Relaxed surfaces of ZrTcP (P-62m)

Miller indices refer to the conventional cell with roughly a = 6.8 Å, c = 3.5 Å. A slab's termination, or an adsorbate's site, needn't be the most stable one. Unless it was free, the lattice is the bulk crystal's, which may come from another functional.

A (11-21) slab with H added as an adsorbate (HP9Tc9Zr9), relaxed in RPBE with the first 15 atoms held:
28
Lattice="7.6653 0 0 -1.3453 7.5463 0 0 0 21.1721" pbc="T T F"
P 3.029 0.518 6.246
P -0.022 3.073 6.246
Zr 5.568 1.388 6.587
Zr 0.389 5.725 6.587
Zr 2.661 3.177 7.002
Tc 5.481 4.269 7.097
Tc 3.24 6.146 7.097
P 5.575 6.657 7.25
Tc 0.798 0.953 7.552
P 4.662 2.515 8.708
P 1.658 5.031 8.708
Zr 3.28 0.182 8.934
Zr -0.396 3.261 8.934
Tc 6.197 0.484 9.308
Tc -0.611 6.186 9.308
Zr 4.308 5.126 9.5
P 0.84 0.99 9.858
Tc 2.412 2.892 9.853
Zr 4.866 2.105 11.344
Zr 1.226 5.125 11.325
Tc 2.35 0.501 11.546
P 6.287 4.455 11.489
P 3.253 6.949 11.51
Tc 0.097 2.367 11.575
Zr 5.899 7.076 11.787
Tc 3.839 4.591 12.097
P 2.341 2.776 12.355
H 6.617 1.474 12.659

A (11-21) slab with H added as an adsorbate (HP9Tc9Zr9), relaxed in RPBE with the first 14 atoms held:
28
Lattice="7.6653 0 0 -1.3453 7.5463 0 0 0 21.1721" pbc="T T F"
P 2.319 2.769 6.224
Tc 3.838 4.583 6.544
Zr 5.883 7.025 6.918
Tc 2.336 0.496 7.061
Tc 0.079 2.387 7.061
P 6.257 4.406 7.112
P 3.24 6.933 7.112
Zr 4.818 2.088 7.328
Zr 1.21 5.109 7.328
P 0.829 0.99 8.735
Tc 2.392 2.856 8.708
Zr 4.265 5.093 9.188
Tc 6.197 0.484 9.364
Tc -0.611 6.186 9.364
Zr 3.303 0.152 9.666
Zr -0.433 3.275 9.677
P 4.65 2.541 9.92
P 1.681 5.028 9.904
Tc 0.809 0.96 11.1
P 5.589 6.666 11.412
Tc 5.513 4.282 11.553
Tc 3.256 6.159 11.607
Zr 2.67 3.191 11.657
Zr 5.56 1.384 12.044
Zr 0.433 5.734 12.061
P 3.01 0.571 12.371
P -0.039 3.07 12.386
H 2.408 5.079 12.796
